Relaxed structures from a DFT study of an interstitial O2 molecule in amorphous In-Ga oxide (In:Ga = 2:1)

They can include metastable forms and reference structures, such as a clean host or a free molecule. Learned potentials proposed many of the starting structures, and made any amorphous part.

A periodic cell (Ga24In48O110, charge -2), relaxed in HSE06:
182
Lattice="13.2072 0 0 0 13.2072 0 0 0 13.2072" pbc="T T T"
O 11.027 8.561 0.045
Ga 1.422 0.445 0.253
O 4.846 7.687 0.341
O 0.755 9.118 0.32
O 9.644 11.444 0.327
O 12.893 3.808 0.483
In 5.515 5.695 0.466
In 1.624 5.153 0.584
O 3.732 4.535 0.763
In 11.049 13.005 0.853
O 9.74 1.453 1.016
Ga 11.386 4.771 0.966
O 6.584 9.857 1.01
In 7.772 11.535 1.206
O 12.095 6.469 1.319
Ga 3.428 11.341 1.423
O 1.685 12.09 1.403
In 7.218 2.781 1.485
O 2.213 6.993 1.552
In 0.015 10.649 1.596
O 5.283 1.841 1.661
O 6.842 4.799 1.773
O 3.487 9.548 1.784
O 1.707 1.494 1.939
O 8.773 7.532 1.903
In 3.448 3.05 2.225
In 5.452 8.8 2.282
O 11.857 11.872 2.449
In 13.155 2.772 2.499
O 1.497 4.186 2.462
O 11.214 3.902 2.623
O 7.18 12.873 2.693
O 8.812 10.648 2.888
O 11.905 1.254 3.033
Ga 11.594 6.861 2.998
Ga 9.245 8.939 2.981
O 3.908 12.239 3.009
In 10.011 2.062 3.13
In 7.741 6.175 3.117
O 5.74 6.96 3.117
Ga 2.303 0.19 3.171
In 2.308 8.341 3.177
O 0.58 9.451 3.187
O 8.075 2.678 3.302
O 11.042 8.591 3.318
In 5.566 0.689 3.465
O 3.547 1.467 3.835
O 3.749 4.179 3.978
O 10.124 6.053 4.007
O 6.063 9.852 4
O 12.805 6.239 4.221
In 1.498 5.288 4.253
In 8.16 11.971 4.335
In 11.999 12.816 4.365
O 1.048 12.855 4.388
O 9.727 0.156 4.493
O 2.917 6.817 4.499
O 8.355 8.134 4.501
In 4.839 5.847 4.627
O 0.016 3.481 4.712
In 12.471 9.31 4.748
O 3.174 9.615 4.671
In 4.633 11.14 4.844
In 11.396 4.545 4.942
O 7.052 5.287 4.934
O 5.908 2.163 5.018
O 6.311 12.716 5.203
O 9.94 3.024 5.265
Ga 9.814 7.336 5.348
In 7.753 3.289 5.351
O 11.641 11.029 5.437
Ga 6.914 9.133 5.505
In 3.901 2.786 5.576
O 8.257 10.455 5.929
O 0.715 8.354 5.963
O 11.136 8.321 6.117
Ga 2.392 9.057 6.212
O 3.762 12.572 6.163
O 11.994 0.58 6.293
O 2.073 2.052 6.328
In 1.821 13.188 6.254
In 9.907 0.975 6.432
Ga 0.746 3.31 6.421
O 1.558 4.982 6.356
O 6.34 7.586 6.431
Ga 6.182 0.905 6.53
O 4.402 4.765 6.48
O 5.551 10.28 6.64
O 9.228 6.29 6.689
O 7.909 1.648 6.837
O 11.948 5.3 6.931
Ga 7.41 6.073 6.876
In 10.448 10.368 7.043
O 2.018 10.698 7.062
In 12.838 7.172 7.25
O 4.872 2.058 7.411
O 7.325 4.244 7.391
O 3.348 8.069 7.43
In 2.937 6.005 7.544
In 7.409 11.395 7.683
O 9.436 12.181 7.66
In 4.085 11.284 7.831
O 12.89 2.949 7.854
O 5.996 12.873 7.992
O 0.923 12.912 8.144
In 5.372 4.045 8.232
O 12.28 10.057 8.172
Ga 0.601 11.023 8.238
In 12.358 0.999 8.345
O 10.274 1.644 8.4
Ga 11.871 4.343 8.545
In 5.702 8.259 8.453
O 9.852 9 8.589
O 4.864 6.185 8.68
O 7.6 6.735 8.713
In 9.749 6.787 8.683
O 1.289 6.99 8.727
O 7.171 9.673 8.733
In 8.533 2.911 8.941
O 11.744 7.253 8.989
O 10.122 4.503 9.113
O 2.579 4.626 9.231
In 4.959 1.023 9.331
O 4.27 9.741 9.281
O 3.501 12.39 9.489
O 6.31 2.735 9.589
In 2.521 8.605 9.551
Ga 11.656 9.029 9.678
O 1.361 10.313 9.706
O 11.845 12.649 9.681
In 9.803 13.121 9.773
O 3.145 1.887 9.922
O 3.756 4.37 10.026
In 1.857 0.349 10.058
O 8.221 11.845 10.134
O 12.671 4.622 10.199
In 8.644 9.76 10.151
O 0.047 1.504 10.427
O 8.612 1.475 10.546
In 1.169 5.761 10.506
Ga 4.519 6.173 10.537
O 5.758 7.676 10.639
O 8.11 4.273 10.688
O 10.643 10.238 10.732
In 7.394 6.272 10.756
O 9.545 6.578 10.855
O 2.948 7.027 11.025
O 5.465 13.146 10.993
O 12.86 8.647 11.104
In 4.211 11.129 11.094
Ga 9.923 4.711 11.176
Ga 12.412 0.031 11.431
Ga 6.587 3.301 11.392
O 6.152 10.549 11.434
Ga 6.996 12.217 11.415
Ga 3.225 2.868 11.514
O 5.684 5.087 11.571
O 1.036 12.475 11.63
O 10.721 3.112 11.699
In 12.877 3.104 11.71
In 0.723 10.372 11.705
O 2.81 9.729 11.802
O 10.596 0.279 11.895
O 1.745 3.951 11.892
O 4.999 2.583 12.06
O 8.531 9.065 12.067
Ga 9.437 1.812 12.277
O 0.62 6.425 12.43
In 6.439 8.747 12.439
O 2.824 1.282 12.627
Ga 10.619 10.253 12.561
O 7.729 2.668 12.76
O 7.307 6.77 12.823
Ga 12.703 7.824 12.884
O 12.267 11.22 12.889
In 5.024 0.699 12.978
In 9.342 7.294 13.047
O 10.054 5.282 13.057
O 4.162 11.992 13.139
O 7.051 12.966 13.069
O 12.854 0.885 13.171
In 2.806 8.182 13.172

A periodic cell (Ga24In48O108), relaxed in r2SCAN:
180
Lattice="13.2072 0 0 0 13.2072 0 0 0 13.2072" pbc="T T T"
O 12.867 0.838 0.021
O 11.026 8.517 0.037
Ga 12.67 7.691 0.099
Ga 1.44 0.346 0.217
O 4.868 7.677 0.301
O 0.751 9.042 0.338
O 9.719 11.434 0.33
O 12.861 3.785 0.452
In 1.695 5.136 0.518
In 5.575 5.687 0.498
O 3.812 4.533 0.815
Ga 11.374 4.767 0.931
In 11.079 13.015 0.875
O 9.721 1.472 1.002
O 6.597 9.838 0.95
In 7.833 11.481 1.178
Ga 3.493 11.312 1.438
O 1.74 12.023 1.378
In 7.339 2.711 1.456
O 12.089 6.433 1.477
O 2.178 6.964 1.549
In 0.061 10.635 1.617
O 5.364 1.815 1.668
O 7.017 4.769 1.676
O 3.519 9.514 1.804
O 1.802 1.454 1.855
O 8.806 7.467 1.868
In 13.195 2.711 2.348
In 3.508 3.058 2.268
In 5.513 8.775 2.262
O 1.519 4.151 2.407
O 11.87 11.829 2.456
O 11.214 3.911 2.609
O 7.253 12.851 2.66
Ga 9.305 8.88 2.942
O 8.849 10.584 2.864
O 11.951 1.224 2.972
O 5.764 6.876 3.01
O 3.957 12.233 3.018
Ga 2.369 0.197 3.15
In 10.046 2.01 3.129
In 7.797 6.102 3.12
Ga 11.582 6.787 3.162
In 2.354 8.319 3.21
O 0.63 9.428 3.201
O 8.117 2.661 3.315
O 11.085 8.543 3.347
In 5.621 0.645 3.453
O 3.585 1.491 3.835
O 6.124 9.866 3.969
O 3.717 4.23 4.053
O 10.104 5.984 4.138
In 1.554 5.226 4.222
In 8.209 11.914 4.318
In 12.059 12.783 4.34
O 12.836 6.216 4.379
O 1.101 12.866 4.357
O 9.791 0.101 4.463
O 8.39 8.079 4.457
O 2.906 6.812 4.561
O 0.107 3.463 4.694
In 4.871 5.959 4.675
O 3.287 9.551 4.716
In 12.544 9.271 4.779
In 11.423 4.42 4.927
O 7.07 5.218 4.936
In 4.681 11.126 4.863
O 5.966 2.099 5.014
O 6.348 12.641 5.197
O 10.003 2.906 5.272
In 7.816 3.179 5.361
Ga 9.795 7.323 5.429
Ga 6.979 9.085 5.429
O 11.657 10.987 5.393
In 4.013 2.792 5.591
O 8.312 10.387 5.94
O 0.843 8.345 5.979
O 11.217 8.216 6.14
O 3.801 12.63 6.127
In 1.844 0.057 6.229
O 6.227 7.536 6.19
O 12.099 0.542 6.266
Ga 2.532 9.006 6.28
In 9.974 0.875 6.43
O 2.169 2.126 6.382
Ga 0.785 3.3 6.411
Ga 6.215 0.821 6.539
O 4.49 4.863 6.526
O 1.397 5.097 6.468
O 5.596 10.223 6.715
Ga 7.263 5.977 6.759
O 7.96 1.49 6.853
O 8.991 6.574 6.878
O 11.723 5.249 6.952
In 13.007 6.917 7.02
In 10.497 10.329 7.003
O 2.148 10.646 7.111
O 7.511 4.088 7.321
O 4.968 2.058 7.41
O 3.566 7.971 7.49
In 2.939 5.941 7.59
O 9.502 12.13 7.648
In 7.454 11.294 7.745
O 12.949 2.912 7.843
In 4.124 11.413 7.842
O 6.002 12.794 8.019
O 12.354 10.142 8.113
O 1.027 12.945 8.148
In 5.517 4.097 8.25
Ga 0.706 11.062 8.237
In 12.428 0.947 8.334
In 5.606 8.373 8.252
O 10.359 1.634 8.379
Ga 11.858 4.214 8.53
O 6.507 6.221 8.489
In 10.037 6.699 8.627
O 10.038 8.904 8.602
O 1.441 7.039 8.691
O 7.354 9.399 8.65
In 8.536 2.811 8.88
O 12.024 7.21 8.928
O 10.13 4.486 9.136
O 3.914 5.131 9.239
In 4.97 1.064 9.345
O 4.296 9.872 9.28
O 3.507 12.532 9.512
O 6.317 2.726 9.624
Ga 11.776 9.098 9.578
In 2.626 8.675 9.66
O 1.395 10.341 9.734
O 11.914 12.632 9.693
In 9.859 13.054 9.745
O 3.219 2.132 9.935
O 8.249 11.734 10.02
O 12.741 4.681 10.096
In 8.764 9.643 10.143
In 1.928 0.51 10.159
O 0.067 1.562 10.442
In 0.38 6.558 10.44
O 8.632 1.402 10.49
In 7.202 6.249 10.546
O 5.502 7.626 10.469
O 9.338 6.649 10.611
O 8.043 4.301 10.658
Ga 4.283 6.175 10.7
O 10.739 10.22 10.732
O 12.96 8.558 10.972
O 5.537 13.143 10.988
Ga 9.838 4.699 11.13
In 4.219 11.225 11.111
O 2.754 7.091 11.199
O 6.165 10.521 11.325
Ga 7.067 12.165 11.341
Ga 12.443 0.08 11.434
Ga 6.566 3.306 11.409
In 12.952 3.251 11.638
O 5.518 5.059 11.565
O 1.025 12.479 11.619
Ga 3.256 2.755 11.704
O 10.721 3.13 11.654
In 0.719 10.348 11.716
O 2.837 9.8 11.843
O 10.618 0.262 11.884
O 1.847 3.866 12.001
O 8.542 9.133 12.107
Ga 9.47 1.789 12.226
O 5.038 2.549 12.164
In 6.392 8.753 12.358
O 2.849 1.069 12.472
O 0.336 6.293 12.498
O 7.264 6.773 12.631
Ga 10.677 10.234 12.57
O 7.766 2.64 12.697
O 10.171 5.408 12.899
O 12.327 11.149 12.911
In 5.195 0.636 13.02
In 9.27 7.325 12.988
O 7.199 12.919 12.996
In 2.829 8.206 13.2
O 4.307 11.956 13.192
